Relaxed point defects in Sc16Pd5Ni3 (R3m)

Each is one defect in a periodic cell, named by the atoms that it adds and removes. Nearby atoms may have rearranged, and its site needn't be the most stable one. Unless it was free, the lattice is the bulk crystal's, which may come from another functional.

One interstitial H atom (HNi6Pd10Sc32), relaxed in r2SCAN with the lattice free:
49
Lattice="-8.779 0 0 4.3895 7.6029 0 -21.9476 -12.6715 -13.9729" pbc="T T T"
Sc -27.964 -11.074 -13.625
Sc -24.72 -11.074 -13.625
Sc -26.342 -8.265 -13.625
Sc -17.563 -5.069 -13.43
Ni -21.952 -10.561 -11.92
Sc -23.596 -8.552 -11.866
Sc -20.309 -8.552 -11.866
Ni -24.514 -6.125 -11.92
Ni -19.391 -6.125 -11.92
Sc -21.952 -5.706 -11.866
Pd -26.342 -10.138 -11.493
Sc -17.563 -7.517 -10.629
Sc -19.683 -3.845 -10.629
Sc -15.443 -3.845 -10.629
H -21.952 -7.603 -10.481
Pd -17.563 -5.069 -9.523
Sc -20.294 -6.646 -9.207
Sc -14.832 -6.646 -9.207
Sc -17.563 -1.915 -9.207
Pd -13.173 -4.238 -8.943
Pd -14.648 -1.683 -8.943
Pd -11.699 -1.683 -8.943
Sc -15.893 -4.105 -7.408
Sc -10.453 -4.105 -7.408
Sc -13.173 0.606 -7.408
Sc -13.173 -5.732 -6.638
Sc -15.942 -0.936 -6.638
Sc -10.405 -0.936 -6.638
Sc -13.173 -2.535 -6.466
Ni -14.978 -3.577 -4.929
Ni -11.369 -3.577 -4.929
Sc -8.784 -3.199 -4.869
Ni -13.173 -0.451 -4.929
Sc -11.554 1.599 -4.869
Sc -6.014 1.599 -4.869
Pd -8.784 -0.001 -4.519
Sc -11.038 -1.302 -3.633
Sc -6.53 -1.302 -3.633
Sc -8.784 2.602 -3.633
Pd -0.005 5.068 -2.577
Sc -4.394 0.647 -2.233
Sc -6.029 3.477 -2.233
Sc -2.76 3.477 -2.233
Pd -8.784 -1.699 -1.943
Pd -10.255 0.849 -1.943
Pd -7.313 0.849 -1.943
Sc -0.005 3.139 -0.419
Sc -1.676 6.033 -0.419
Sc 1.666 6.033 -0.419
